Relaxed structures: amorphous SiO2/HfO2 with an oxide layer of 75% Ho and 25% Y

Each slab has the added oxide between SiO2 below and HfO2 above. Learned potentials melted, quenched and relaxed it. DFT then relaxed only its middle, for up to 12 steps.

A slab (Hf24Ho6O108Si24Y2), relaxed in r2SCAN:
164
Lattice="10.5 0 0 0 10.5 0 0 0 29" pbc="T T F"
O 8.869 8.301 5.227
O 10.175 5.834 5.348
O 0.759 0.532 5.484
O 0.396 3.266 5.53
O 6.502 7.397 5.474
O 6.655 10.052 5.477
O 6.299 2.237 5.613
O 8.28 4 5.628
O 0.887 8.255 5.789
Si 10.03 7.358 5.915
Si 7.415 8.677 5.871
Si 9.808 4.388 6.023
O 5.803 4.938 6.026
Si 6.811 3.659 6.22
Si 0.844 1.93 6.335
Si 6.358 0.833 6.458
Si 0.954 9.727 6.47
Si 6.037 6.415 6.669
O 2.39 1.992 6.898
O 2.43 9.941 7.138
O 4.859 0.7 7.174
O 4.779 7.23 7.311
O 7.738 0.859 7.357
O 10.222 1.77 7.535
O 9.678 7.114 7.478
O 7.6 8.695 7.514
O 10.159 9.803 7.492
Si 3.263 0.778 7.608
O 9.866 4.404 7.637
O 6.827 3.411 7.816
O 7.197 6.24 7.828
Si 9.21 0.554 8.004
Si 8.287 7.394 8.246
O 2.878 5.903 8.379
O 4.265 3.652 8.635
Si 3.914 7.117 8.654
O 1.583 3.725 8.846
Si 0.041 4.049 9.026
Si 5.838 3.48 9.101
O 3.097 0.924 9.202
Si 2.982 4.488 9.168
O 3.042 8.351 9.186
O 8.962 0.496 9.574
O 6.006 2.062 9.811
O 4.995 6.756 9.802
O 8.648 7.191 9.758
O 6.266 4.592 10.212
O 9.946 4.181 10.442
Si 2.229 8.305 10.619
O 3.098 4.754 10.745
O 0.691 8.016 10.675
Si 3.076 0.716 10.829
Si 5.782 5.954 10.935
Si 8.614 0.191 11.122
O 2.304 9.833 11.225
O 4.622 0.404 11.254
Si 5.827 1.452 11.29
Si 8.419 7.462 11.331
O 8.547 9.078 11.371
O 6.936 6.855 11.554
O 3.077 7.27 11.552
O 7.193 0.702 11.655
O 2.488 1.904 11.673
O 9.762 0.735 12.072
Si 3.121 5.747 12.051
O 4.872 5.645 12.334
O 5.596 2.601 12.413
O 9.375 6.859 12.474
Ho 0.203 9.183 12.565
Ho 10.004 4.585 12.78
O 1.938 5.308 13.035
O 8.157 3.298 13.06
Si 6.667 2.994 13.592
Ho 2.163 2.073 13.816
O 1.684 8.267 13.791
O 9.125 9.217 14.127
O 0.767 0.407 14.213
Si 5.577 5.83 14.191
Ho 9.194 1.247 14.311
O 0.183 3.076 14.288
O 6.043 4.248 14.42
O 6.919 6.695 14.371
O 6.744 1.79 14.702
O 4.112 6.113 14.703
O 3.421 0.4 14.781
O 10.069 5.614 14.82
Hf 8.84 7.474 14.908
Ho 1.955 6.511 15.135
Hf 1.875 9.6 15.303
O 2.719 3.321 15.514
Hf 5.25 0.449 15.625
O 6.52 9.539 15.566
O 0.384 8.036 15.901
O 3.143 8.25 16.04
O 8.927 2.466 16.092
Hf 10.296 4.028 16.122
O 8.558 7.578 16.83
O 5.042 2.134 16.875
Y 7.061 3.216 16.852
O 8.793 4.737 17.234
O 1.442 4.812 17.206
Hf 3.497 3.521 17.292
O 5.214 4.639 17.406
O 1.501 10.074 17.355
O 4.849 10.101 17.435
Y 6.791 8.701 17.646
O 8.802 9.956 17.59
Hf 10.275 8.533 17.792
Hf 3.333 8.72 18
O 4.753 7.478 18.345
O 1.806 7.526 18.394
O 7.175 1.877 18.49
O 2.963 2.071 18.606
O 10.351 1.8 18.733
O 7.059 6.881 18.945
Ho 5.152 1.001 19.043
O 10.044 6.969 19.012
Hf 8.674 0.716 19.091
Hf 1.466 0.781 19.098
Hf 8.569 5.604 19.083
Hf 1.381 5.719 19.093
Hf 5.327 5.736 19.08
O 3.304 4.862 19.362
O 6.857 9.968 19.544
O 6.875 4.44 19.605
O 10.345 4.539 19.638
O 10.441 9.796 19.579
O 3.249 9.995 19.586
O 1.581 0.543 21.214
O 5.084 0.538 21.213
O 8.589 0.542 21.218
O 1.585 5.794 21.226
O 5.087 5.789 21.223
O 8.592 5.791 21.222
O 1.588 3.266 21.422
O 5.084 3.262 21.412
O 8.589 3.265 21.417
O 1.588 8.513 21.414
O 5.089 8.511 21.408
O 8.593 8.514 21.411
Hf 3.337 4.38 21.709
Hf 6.837 4.379 21.703
Hf 10.338 4.383 21.71
Hf 3.339 9.628 21.694
Hf 6.84 9.629 21.697
Hf 10.34 9.633 21.7
Hf 1.586 1.791 22.804
Hf 5.085 1.791 22.799
Hf 8.587 1.793 22.804
Hf 1.589 7.047 22.809
Hf 5.09 7.045 22.803
Hf 8.591 7.045 22.804
O 3.334 0.498 23.165
O 6.836 0.498 23.17
O 10.336 0.5 23.174
O 3.338 2.939 23.236
O 6.833 2.94 23.227
O 10.336 2.942 23.236
O 6.842 5.749 23.174
O 3.339 5.752 23.18
O 10.338 5.753 23.184
O 3.342 8.194 23.227
O 6.84 8.191 23.225
O 10.34 8.196 23.232

A slab (Hf24Ho6O108Si24Y2), relaxed in r2SCAN:
164
Lattice="10.5 0 0 0 10.5 0 0 0 29" pbc="T T F"
O 4.819 0.511 5.166
O 2.461 5.691 5.33
O 5.513 8.206 5.318
O 1.726 8.403 5.433
O 7.354 10.024 5.434
O 10.147 10.12 5.406
O 2.208 0.648 5.494
O 3.628 3.132 5.52
O 5.112 5.533 5.507
O 7.657 6.452 5.471
O 10.402 6.494 5.7
Si 3.611 1.467 5.843
Si 5.764 9.775 5.761
Si 3.704 4.766 5.933
Si 6.106 6.777 5.91
Si 1.202 9.896 5.913
Si 1.471 6.856 5.968
Si 8.765 9.824 6.251
Si 8.962 6.721 6.442
O 8.879 8.307 6.847
O 8.666 0.412 7.441
O 3.866 1.414 7.443
O 5.441 9.821 7.368
O 6.324 6.992 7.515
O 1.096 9.805 7.517
O 8.414 3.063 7.588
O 3.632 4.993 7.553
O 1.766 6.825 7.577
O 8.94 5.704 7.722
Si 7.987 1.631 8.237
Si 5.03 0.634 8.26
O 6.371 1.542 8.31
Si 3.048 6.274 8.398
O 0.774 1.577 8.461
Si 8.961 4.293 8.518
O 4.09 7.516 8.596
Si 0.946 0.049 8.933
O 0.04 3.918 8.879
Si 5.61 7.131 8.914
Si 0.822 2.737 9.588
O 4.747 0.219 9.758
O 8.387 1.494 9.795
O 2.369 3.134 9.787
O 8.039 4.399 9.782
O 2.678 5.858 9.894
O 10.215 10.142 9.923
O 2.233 10.477 9.904
O 6.173 6.767 10.29
O 5.008 3.819 10.352
Si 3.525 0.275 10.801
Si 9.493 0.855 10.771
Si 3.603 3.308 10.817
O 0.124 2.068 10.937
Ho 6.803 4.781 11.345
Si 2.311 5.773 11.473
O 3.602 1.762 11.555
O 0.725 5.745 11.598
O 3.772 9.549 11.774
O 3.009 4.345 12.005
O 8.803 0.377 12.137
O 2.988 7.024 12.243
O 8.877 4.81 12.525
Si 10.087 5.86 12.808
Si 3.178 8.518 12.87
O 5.983 3.543 13.005
O 9.695 7.37 13.108
Si 8.118 0.267 13.648
O 1.936 9.158 13.638
O 6.706 9.93 13.668
Ho 3.723 2.592 13.89
O 7.827 1.868 14
O 4.364 8.45 14.022
O 1.333 2.357 14.082
O 0.37 5.228 14.13
Ho 9.895 3.258 14.17
Si 6.737 3.096 14.375
Y 0.022 8.49 14.734
Si 5.869 8.928 14.68
O 9.187 10.211 14.669
O 3.236 0.794 14.921
O 7.772 4.164 15.02
O 6.652 7.595 15.069
O 5.495 2.73 15.324
O 2.053 7.536 15.571
O 3.013 3.602 15.737
Hf 3.018 9.331 15.654
O 5.161 9.762 15.875
Hf 1.796 1.864 16.009
Y 1.724 5.442 15.956
Ho 7.784 6.043 16.069
O 0.087 3.286 16.228
O 9.695 7.135 16.321
O 1.173 10.334 16.263
Ho 4.689 3.469 17.375
O 3.464 1.564 17.535
O 3.502 5.562 17.614
O 6.22 5.495 17.675
O 3.586 8.675 17.655
O 6.197 1.906 17.924
O 8.848 5.145 17.856
Ho 5.096 0.019 17.986
O 1.034 1.823 18.009
O 0.883 5.292 17.996
O 6.227 8.506 17.976
O 0.962 8.584 18.084
Hf 10.484 10.444 18.067
Hf 4.845 7.005 18.248
O 9.071 1.466 18.331
Hf 10.125 3.44 18.3
Hf 10.117 7.036 18.332
O 9.018 9.107 18.418
O 3.458 3.522 19.339
Hf 2.494 1.754 19.438
Hf 7.452 5.174 19.439
Hf 7.407 1.918 19.461
Hf 2.351 5.246 19.45
Hf 7.443 8.601 19.514
Hf 2.387 8.747 19.48
O 3.532 10.474 19.637
O 8.691 3.539 19.732
O 8.635 6.908 19.679
O 3.504 7.019 19.75
O 0.955 3.527 19.91
O 6.124 6.903 19.945
O 0.93 10.489 19.862
O 6.556 10.493 19.857
O 6.199 3.584 19.953
O 0.964 6.938 19.971
O 2.133 1.739 21.587
O 7.386 1.739 21.605
O 2.128 5.237 21.586
O 7.381 5.243 21.604
O 7.389 8.749 21.605
O 2.134 8.752 21.588
O 4.86 1.741 21.797
O 10.103 1.739 21.791
O 4.855 5.243 21.791
O 10.101 5.238 21.787
O 4.861 8.744 21.796
O 10.106 8.741 21.792
Hf 0.717 3.489 22.07
Hf 5.971 3.492 22.087
Hf 0.716 6.99 22.069
Hf 5.97 6.992 22.087
Hf 0.721 10.491 22.073
Hf 5.975 10.492 22.09
Hf 3.38 1.74 23.177
Hf 8.637 1.737 23.187
Hf 3.379 5.24 23.175
Hf 8.635 5.237 23.186
Hf 3.383 8.744 23.175
Hf 8.64 8.739 23.188
O 2.086 3.492 23.544
O 2.087 6.993 23.538
O 2.09 10.496 23.548
O 4.526 3.494 23.605
O 7.339 3.49 23.561
O 9.782 3.488 23.605
O 4.525 6.991 23.606
O 7.34 6.992 23.561
O 9.783 6.985 23.603
O 4.53 10.491 23.609
O 7.344 10.491 23.566
O 9.787 10.488 23.608

A slab (Hf24Ho6O108Si24Y2), relaxed in r2SCAN:
164
Lattice="10.5 0 0 0 10.5 0 0 0 29" pbc="T T F"
O 3.666 2.724 5.228
O 3.032 5.545 5.152
O 1.016 7.548 5.186
O 10.329 9.98 5.377
O 8.821 7.913 5.453
O 4.324 0.111 5.613
O 6.169 8.656 5.577
O 1.853 0.997 5.76
O 6.963 6.157 5.816
Si 2.386 6.914 5.833
O 3.54 8.05 5.814
O 9.912 2.078 5.873
Si 3.625 4.202 5.918
Si 10.304 8.427 5.855
Si 3.38 1.358 6.08
Si 7.364 7.682 6.12
Si 0.332 0.782 6.195
Si 4.714 9.126 6.158
O 7.902 3.769 6.305
O 5.187 4.408 6.285
O 10.488 4.592 6.597
Si 9.413 3.357 6.74
Si 6.7 4.818 6.662
O 2.556 3.998 7.141
O 1.871 6.428 7.317
O 10.494 8.426 7.485
Si 1.29 4.928 7.553
O 3.558 1.579 7.687
O 7.48 7.823 7.72
O 0.295 0.471 7.799
O 4.841 9.188 7.759
O 9.469 2.91 8.301
O 6.757 5.049 8.274
Si 10.331 9.633 8.574
O 4.723 3.605 8.901
Si 4.129 2.069 9.098
O 0.995 4.667 9.074
O 8.803 9.656 9.086
Si 7.751 8.429 9.173
Si 5.086 9.785 9.241
O 5.238 0.886 9.38
Si 6.108 4.226 9.469
O 7.187 3.061 9.75
Si 8.815 3.235 9.767
O 6.406 9.025 9.835
O 0.791 9.164 9.791
O 3.362 6.572 9.952
O 3.918 9.279 10.228
O 3.083 2.084 10.32
O 8.233 7.353 10.302
O 9.069 4.768 10.36
O 5.977 5.219 10.722
O 9.239 2.147 10.873
Ho 1.901 5.166 10.853
Si 3.636 7.823 10.864
O 0.182 6.794 10.987
Si 9.112 6.208 11.069
Si 0.801 8.331 11.161
O 7.442 0.298 11.689
O 1.283 0.706 11.742
Si 2.234 2.05 11.734
O 1.365 3.373 11.847
O 2.27 8.053 11.77
O 4.913 7.399 11.868
Si 5.095 5.744 11.978
Si 8.294 1.578 12.104
O 3.746 4.875 12.145
O 10.385 9.088 12.256
O 8.748 6.2 12.641
Ho 6.949 9.004 12.573
Si 0.299 0.08 12.841
O 7.487 2.738 12.87
O 3.213 1.855 13.03
O 9.478 1.008 13.163
O 5.876 5.4 13.336
Ho 4.48 3.498 13.849
O 5.472 9.767 13.804
Ho 7.886 4.538 13.966
O 8.386 9.063 14.153
O 0.872 10.419 14.328
Y 9.479 7.256 14.733
O 2.601 3.739 14.903
Ho 2.376 1.393 15.123
O 9.771 4.55 15.248
O 1.238 6.915 15.235
O 6.214 4.012 15.342
Si 5.074 9.673 15.325
Y 9.299 0.158 15.446
O 7.527 6.351 15.389
O 4.571 1.959 15.505
O 3.475 9.927 15.582
Hf 1.883 5.217 15.913
O 5.333 8.117 16.015
O 0.424 1.907 16.19
O 8.112 2.002 16.187
Hf 5.866 5.872 16.332
O 9.832 8.641 16.342
O 3.635 6.122 16.413
O 6.061 10.468 16.404
Hf 6.119 2.392 16.609
Ho 2.797 8.19 16.73
Hf 9.657 3.319 16.794
O 5.058 4.106 17.488
O 7.944 4.355 17.63
O 0.81 4.59 17.56
Hf 6.288 8.867 17.797
O 1.079 10.112 17.792
O 8.155 9.813 17.95
O 6.58 6.847 18.063
Hf 10.152 8.639 18.226
O 4.334 9.207 18.188
O 1.364 7.396 18.306
O 6.184 1.747 18.676
O 9.654 1.887 18.787
O 3.341 2.029 18.911
O 9.406 6.933 18.955
Hf 4.364 3.776 19.242
Hf 7.888 5.511 19.174
Hf 4.38 0.343 19.342
Hf 0.942 0.838 19.263
Hf 8.001 0.81 19.272
Hf 0.8 5.705 19.26
O 2.66 4.739 19.729
O 9.673 4.611 19.844
O 6.274 9.893 19.751
O 9.858 10.034 19.821
O 6.178 4.529 19.875
O 2.589 10.178 19.905
O 0.933 0.69 21.446
O 4.44 0.692 21.441
O 7.943 0.686 21.45
O 0.93 5.938 21.446
O 4.439 5.937 21.442
O 7.935 5.936 21.446
O 0.934 3.413 21.635
O 4.437 3.416 21.635
O 7.934 3.409 21.635
O 0.938 8.665 21.637
O 4.442 8.667 21.626
O 7.944 8.662 21.637
Hf 2.684 4.533 21.928
Hf 6.188 4.534 21.929
Hf 9.683 4.532 21.928
Hf 2.691 9.785 21.924
Hf 6.194 9.785 21.924
Hf 9.691 9.785 21.935
Hf 0.936 1.949 23.027
Hf 7.936 1.948 23.03
Hf 4.438 1.95 23.024
Hf 0.935 7.199 23.026
Hf 4.438 7.202 23.019
Hf 7.937 7.197 23.028
O 2.692 0.661 23.392
O 6.188 0.661 23.393
O 9.691 0.66 23.407
O 2.685 5.913 23.392
O 6.188 5.911 23.398
O 9.685 5.908 23.398
O 2.691 8.352 23.449
O 6.186 8.353 23.45
O 2.685 3.101 23.455
O 6.186 3.102 23.459
O 9.684 3.1 23.455
O 9.688 8.35 23.462

A slab (Hf24Ho6O108Si24Y2), relaxed in r2SCAN:
164
Lattice="10.5 0 0 0 10.5 0 0 0 29" pbc="T T F"
O 9.397 2.346 5.133
O 8.346 4.826 5.14
O 0.727 4.237 5.167
Si 9.644 3.925 5.535
O 1.41 1.772 5.603
O 10.32 10.194 5.624
O 6.551 6.678 5.747
O 3.377 3.662 5.811
Si 10.37 1.303 5.919
Si 1.814 3.294 6.013
O 2.364 9.515 6.128
Si 7.235 5.285 6.257
O 6.019 4.172 6.402
O 4.699 8.564 6.352
Si 0.819 9.331 6.579
O 4.219 6.012 6.672
Si 5.361 7.169 6.739
Si 4.443 4.417 6.795
O 0.429 7.787 6.907
O 9.6 4.135 7.122
Si 3.451 9.07 7.256
O 9.992 1.498 7.501
O 1.483 3.366 7.611
O 7.773 5.666 7.766
O 2.749 7.837 8.094
O 0.869 9.965 8.079
Si 0.24 4.218 8.241
O 4.112 3.984 8.319
Si 1.226 7.245 8.256
O 5.928 7.349 8.267
O 4.053 10.207 8.259
O 0.948 5.666 8.352
Si 10.428 0.563 8.754
Si 7.327 6.719 8.862
O 8.326 7.955 8.916
O 9.33 10.178 9.546
O 9.876 4.079 9.604
O 0.446 7.926 9.553
O 5.54 1.285 9.692
Si 4.456 0.059 9.786
O 0.707 1.395 9.888
O 7.468 3.113 9.92
Si 3.771 4.114 9.884
Si 9.466 8.58 9.857
O 2.515 3.175 10.217
O 7.641 5.796 10.234
Si 8.462 4.311 10.364
O 3.406 5.609 10.401
O 3.129 0.6 10.623
Si 6.141 2.47 10.598
O 4.99 9.33 10.626
O 5.056 3.659 10.742
Si 1.991 1.764 10.82
O 9.184 8.234 11.396
O 0.988 5.947 11.596
Si 2.572 5.928 11.76
O 8.795 4.141 11.934
O 6.479 2.006 12.108
O 1.655 1.94 12.371
O 2.983 7.388 12.445
Y 0.443 7.689 12.682
Ho 4.465 9.319 12.669
Y 7.645 7.398 12.837
O 2.885 4.87 13.005
O 6.512 9.135 13.131
O 5.968 5.869 13.286
O 4.53 0.827 13.514
Si 9.166 4.487 13.461
Si 5.765 1.825 13.56
O 9.414 6.073 13.565
Ho 1.865 3.262 14.001
O 5.25 3.327 14.112
O 9.333 8.645 14.109
O 10.186 3.503 14.244
Si 6.191 4.633 14.234
O 7.754 4.106 14.297
O 7.008 1.445 14.563
Ho 3.248 6.387 14.614
O 1.346 7.26 14.679
O 4.13 8.368 14.807
Ho 7.501 9.77 14.961
O 7.262 7.57 15.242
O 2.357 4.679 15.78
O 6.065 5.235 15.833
Ho 10.17 7.579 15.79
Ho 8.387 2.393 15.865
Si 4.05 9.454 15.973
O 2.652 10.272 15.996
O 9.1 0.411 16.052
O 5.497 10.207 16.07
Si 7.288 6.34 16.198
O 8.815 5.778 16.307
O 0.302 8.958 17.544
O 0.305 3.713 17.647
O 4.033 8.877 17.561
O 7.382 1.279 17.747
O 4.031 3.7 17.739
O 7.54 3.908 17.735
O 3.883 6.223 17.738
O 7.527 9.181 17.735
Hf 2.227 4.878 17.764
O 0.51 6.299 17.771
O 6.928 6.592 17.762
O 0.514 1.034 17.87
O 3.952 0.916 18.027
Hf 2.147 10.332 17.976
Hf 9.244 10.346 18.021
Hf 5.766 10.334 18.132
Hf 5.564 4.938 18.162
Hf 9.346 4.964 18.173
Hf 0.472 2.416 19.343
Hf 3.92 2.399 19.347
Hf 3.898 7.577 19.279
Hf 0.487 7.675 19.3
Hf 7.46 2.49 19.376
O 2.17 3.559 19.385
Hf 7.448 7.822 19.367
O 2.19 8.829 19.367
O 5.664 8.819 19.527
O 5.711 3.567 19.612
O 9.237 8.817 19.552
O 9.148 1.041 19.729
O 9.227 3.567 19.663
O 9.106 6.31 19.686
O 2.162 1.06 19.802
O 5.783 1.064 19.802
O 5.58 6.242 19.791
O 2.193 6.316 19.763
O 0.421 2.194 21.442
O 3.927 2.19 21.44
O 7.427 2.192 21.441
O 0.42 7.446 21.454
O 3.927 7.442 21.452
O 7.428 7.444 21.453
O 0.43 4.919 21.648
O 3.929 4.917 21.644
O 7.431 4.917 21.645
O 0.428 10.166 21.64
O 3.929 10.163 21.637
O 7.43 10.164 21.64
Hf 2.179 0.779 21.923
Hf 5.681 0.778 21.923
Hf 9.178 0.782 21.926
Hf 2.179 6.031 21.937
Hf 5.681 6.03 21.937
Hf 9.179 6.035 21.94
Hf 0.429 3.443 23.029
Hf 3.929 3.441 23.026
Hf 7.43 3.441 23.028
Hf 0.428 8.698 23.036
Hf 3.929 8.697 23.032
Hf 7.429 8.696 23.035
O 2.178 2.149 23.394
O 5.679 2.148 23.395
O 9.177 2.149 23.401
O 2.176 7.402 23.407
O 5.678 7.401 23.409
O 9.176 7.402 23.415
O 2.183 4.589 23.46
O 5.679 4.588 23.459
O 9.181 4.59 23.461
O 2.18 9.844 23.454
O 5.678 9.844 23.455
O 9.179 9.846 23.457

A slab (Hf24Ho6O108Si24Y2), relaxed in r2SCAN:
164
Lattice="10.5 0 0 0 10.5 0 0 0 29" pbc="T T F"
O 9.19 0.723 5.105
O 6.332 1.3 5.084
O 3.861 0.31 5.248
O 1.359 10.039 5.331
O 3.289 8.157 5.511
O 3.444 5.372 5.664
Si 7.74 1.018 5.859
Si 4.929 1.329 5.938
Si 2.856 9.693 5.894
Si 10.483 0.13 5.976
O 4.402 2.863 6.018
Si 3.821 6.833 6.29
O 5.456 6.79 6.307
Si 3.469 4.04 6.613
O 7.414 4.981 6.577
O 7.447 10.14 6.64
O 1.947 3.514 6.663
O 8.003 7.577 6.673
O 0.426 1.409 6.846
O 7.867 2.301 6.845
O 9.841 3.925 6.811
O 9.927 9.384 6.849
Si 6.879 6.454 7.002
Si 0.567 2.962 7.238
Si 8.284 3.799 7.273
Si 8.409 9.022 7.278
O 5.157 0.792 7.472
O 3.045 9.826 7.524
O 3.082 6.84 7.769
O 3.98 4.497 8.118
O 5.314 8.679 8.292
Si 4.472 10.071 8.297
O 6.716 6.516 8.621
O 0.556 2.949 8.856
O 8.104 3.951 8.865
Si 3.437 5.774 8.916
O 8.279 9.181 8.87
Si 5.749 7.559 9.412
O 10.312 5.42 9.739
O 4.147 10.432 9.801
Si 0.867 4.202 9.885
O 2.279 5.165 9.872
O 4.443 6.614 9.925
Si 7.764 3.672 10.441
Si 8.097 8.808 10.442
O 6.549 8.265 10.605
O 6.186 3.65 10.788
O 9.06 7.552 10.802
O 8.394 2.265 10.924
Si 9.513 6.022 11.04
O 2.444 1.45 11.134
Si 3.764 0.505 11.272
O 0.874 3.53 11.32
O 8.31 4.971 11.271
O 8.367 10.108 11.33
O 4.984 1.496 11.648
Si 8.868 1.055 11.938
O 10.494 1.056 11.851
Si 1.235 2.082 11.995
Si 5.338 3.028 12.035
Y 3.277 6.032 12.119
O 3.988 3.95 12.212
O 0.042 5.961 12.269
O 3.525 9.815 12.29
O 5.015 6.803 12.864
O 1.671 7.651 13.277
O 8.405 1.271 13.446
O 1.559 2.431 13.528
O 5.931 2.955 13.539
Si 0.798 6.325 13.667
O 2.094 5.319 13.925
Ho 2.733 9.358 14.176
Y 3.635 3.367 14.406
Si 5.222 6.779 14.458
O 3.295 0.972 14.907
O 10.304 6.244 14.904
O 6.728 6.926 14.996
Ho 7.224 1.933 15.093
O 4.543 5.379 15.052
O 4.158 7.867 15.124
O 0.633 10.393 15.085
Ho 0.564 2.121 15.451
O 6.093 0.135 15.94
O 9.091 2.913 16.014
Ho 8.449 6.441 16.004
O 2.189 3.526 16.141
Ho 2.865 6.159 16.103
O 5.335 2.795 16.153
O 1.735 8.344 16.194
Si 0.36 9.255 16.17
O 9.436 8.499 16.272
Hf 4.447 0.966 16.418
O 7.464 4.736 17.638
O 0.424 9.907 17.738
O 3.775 10.006 17.75
O 0.511 2.077 17.821
O 0.349 4.638 17.917
O 3.855 4.744 17.851
O 3.723 7.34 17.874
O 7.628 7.343 17.886
Ho 5.764 8.775 17.907
O 7.333 2.177 18.001
O 3.872 2.136 18.103
Hf 9.113 3.406 18.065
O 7.612 9.918 18.058
Hf 2.125 3.511 18.22
Hf 5.67 3.474 18.155
O 0.451 7.417 18.271
Hf 2.184 8.649 18.362
Hf 9.17 8.715 18.436
Hf 7.423 0.813 19.501
Hf 0.436 0.886 19.495
Hf 3.948 6.092 19.504
Hf 7.388 6.06 19.475
Hf 3.908 0.779 19.599
O 5.694 4.913 19.614
Hf 0.331 5.932 19.566
O 5.623 10.235 19.566
O 9.057 4.884 19.651
O 2.154 4.971 19.698
O 2.128 10.184 19.714
O 9.222 2.221 19.833
O 5.671 7.443 19.84
O 9.314 10.193 19.832
O 5.645 2.248 19.938
O 2.101 2.242 19.955
O 9.079 7.421 20.022
O 2.326 7.503 20.021
O 0.422 1.08 21.625
O 3.918 1.081 21.627
O 7.421 1.08 21.626
O 0.422 6.331 21.63
O 3.919 6.33 21.631
O 7.418 6.332 21.63
O 0.419 3.602 21.818
O 3.92 3.602 21.823
O 7.42 3.602 21.821
O 0.42 8.851 21.821
O 3.923 8.854 21.82
O 7.419 8.852 21.824
Hf 2.169 2.484 22.111
Hf 5.67 2.485 22.111
Hf 9.17 2.484 22.111
Hf 2.171 7.734 22.114
Hf 5.669 7.733 22.117
Hf 9.17 7.734 22.115
Hf 0.42 5.067 23.209
Hf 3.919 5.068 23.212
Hf 7.42 5.068 23.21
Hf 0.421 10.319 23.207
Hf 3.921 10.319 23.208
Hf 7.421 10.318 23.209
O 2.169 1.108 23.583
O 5.671 1.102 23.578
O 9.17 1.104 23.579
O 2.167 3.917 23.637
O 5.671 3.913 23.64
O 9.17 3.915 23.638
O 2.17 6.358 23.586
O 5.667 6.353 23.586
O 9.17 6.355 23.584
O 2.171 9.168 23.637
O 5.669 9.162 23.645
O 9.171 9.164 23.641

A slab (Hf24Ho6O108Si24Y2), relaxed in r2SCAN:
164
Lattice="10.5 0 0 0 10.5 0 0 0 29" pbc="T T F"
O 3.067 4.83 5.139
O 4.667 7.1 5.207
O 5.625 4.54 5.259
O 2.52 8.545 5.334
O 5.421 1.825 5.52
O 1.335 2.779 5.549
O 0.708 10.421 5.592
Si 4.436 5.567 5.653
O 0.04 7.7 5.669
O 4.965 9.688 5.652
O 9.241 5.176 5.78
Si 4.02 8.399 5.943
O 3.071 0.876 6.04
O 7.597 3.036 6.018
Si 5.995 3.208 6.124
Si 1.106 8.886 6.052
Si 1.522 1.25 6.154
Si 2.011 4.146 6.181
Si 4.64 0.647 6.285
Si 10.241 6.297 6.447
O 1.077 5.396 6.635
Si 8.636 4.002 6.749
O 4.352 5.691 7.274
O 9.753 3.099 7.49
O 2.792 3.655 7.534
O 5.402 3.393 7.648
O 3.855 8.33 7.573
O 1.115 1.322 7.699
O 1.316 8.785 7.678
O 5.012 0.699 7.87
O 7.817 4.798 7.905
O 9.558 6.74 7.866
Si 4.153 4.334 8.133
Si 10.461 2.067 8.508
Si 2.661 8.774 8.596
Si 8.626 5.834 8.835
O 3.029 10.206 9.258
Si 4.439 0.483 9.359
O 9.537 1.168 9.498
O 0.752 3.095 9.555
O 4.204 4.566 9.71
O 7.532 6.657 9.735
O 2.478 7.633 9.691
O 9.523 5.045 9.899
O 4.173 1.94 9.999
O 5.489 10.171 10.303
Si 4.596 3.3 10.729
Si 0.028 4.044 10.666
Si 9.549 1.343 11.134
Y 3.34 6.56 11.232
Si 6.937 6.718 11.236
O 6.034 3.33 11.376
O 9.67 2.924 11.53
O 5.506 6.036 11.563
O 8.108 0.867 11.723
O 0.918 4.928 11.667
O 6.872 8.312 11.699
Si 5.504 9.298 11.674
O 0.204 0.413 11.799
O 3.43 3.683 11.832
O 4.212 8.455 11.921
O 7.841 6.048 12.421
O 2.464 1.312 12.765
O 5.966 10.323 12.925
Si 7.528 0.378 13.122
Si 3.116 2.741 13.12
Si 1.059 0.547 13.197
Y 6.198 4.516 13.165
O 2.681 6.396 13.317
O 4.638 2.616 13.721
Ho 0.834 5.232 13.804
Ho 8.17 7.644 13.912
O 8.528 9.813 13.864
O 0.198 1.674 14.014
O 1.245 9.751 14.11
O 2.232 3.55 14.186
O 7.23 1.393 14.359
O 4.673 5.266 14.847
Si 3.426 6.348 14.757
O 9.758 6.55 14.86
Hf 5.196 1.183 14.976
O 7.42 4.918 15.064
O 3.603 0.272 15.284
O 10.146 3.839 15.334
O 3.895 7.771 15.335
Si 10.463 2.233 15.497
O 7.06 8.461 15.538
O 2.179 5.763 15.66
Ho 2.356 9.3 15.939
Hf 8.037 10.345 15.97
O 9.341 1.36 16.221
Ho 2.89 3.844 16.293
Hf 9.091 5.302 16.291
O 1.326 2.188 16.441
O 4.901 2.649 16.411
O 6.22 0.403 16.68
Ho 6.122 4.476 16.732
Ho 5.52 7.766 16.924
O 7.439 6.269 17.461
O 8.078 3.797 17.618
O 4.423 5.576 17.597
O 0.046 5.508 17.69
O 3.94 8.96 17.684
O 8.565 9.613 17.671
O 1.006 10.152 17.766
Hf 5.413 1.51 18.247
O 3.479 1.018 18.3
Hf 1.483 1.54 18.4
O 2.367 3.559 18.523
O 7.419 1.454 18.902
O 5.454 3.361 18.92
O 6.443 8.273 18.975
O 10.338 2.776 19.123
Hf 0.658 4.694 19.322
Hf 8.362 3.121 19.37
Hf 4.111 4.812 19.41
Hf 7.608 6.718 19.398
Hf 3.545 9.649 19.448
Hf 7.649 9.907 19.397
Hf 0.32 9.212 19.535
O 9.098 8.059 19.706
O 2.061 8.329 19.658
O 5.531 0.131 19.854
O 9.103 5.176 19.95
O 2.302 5.593 20.03
O 5.813 5.773 20.027
O 9.417 0.221 20.063
O 1.924 0.376 20.064
O 0.484 4.244 21.64
O 3.981 4.242 21.642
O 7.481 4.244 21.64
O 0.483 9.494 21.639
O 3.981 9.493 21.64
O 7.483 9.494 21.637
O 0.484 1.521 21.833
O 3.983 1.52 21.834
O 7.482 1.52 21.833
O 0.483 6.771 21.834
O 3.983 6.769 21.837
O 7.484 6.77 21.833
Hf 2.232 0.408 22.124
Hf 5.732 0.407 22.123
Hf 9.233 0.408 22.122
Hf 2.232 5.657 22.126
Hf 5.733 5.656 22.125
Hf 9.233 5.657 22.124
Hf 0.484 2.992 23.223
Hf 3.983 2.992 23.224
Hf 7.483 2.992 23.224
Hf 0.483 8.244 23.224
Hf 3.984 8.243 23.224
Hf 7.484 8.243 23.221
O 2.234 1.845 23.648
O 5.733 1.847 23.648
O 9.232 1.845 23.647
O 2.23 4.287 23.6
O 5.732 4.288 23.599
O 9.233 4.286 23.597
O 2.233 7.096 23.649
O 5.734 7.098 23.647
O 9.233 7.096 23.648
O 2.231 9.538 23.597
O 5.734 9.538 23.596
O 9.231 9.537 23.594
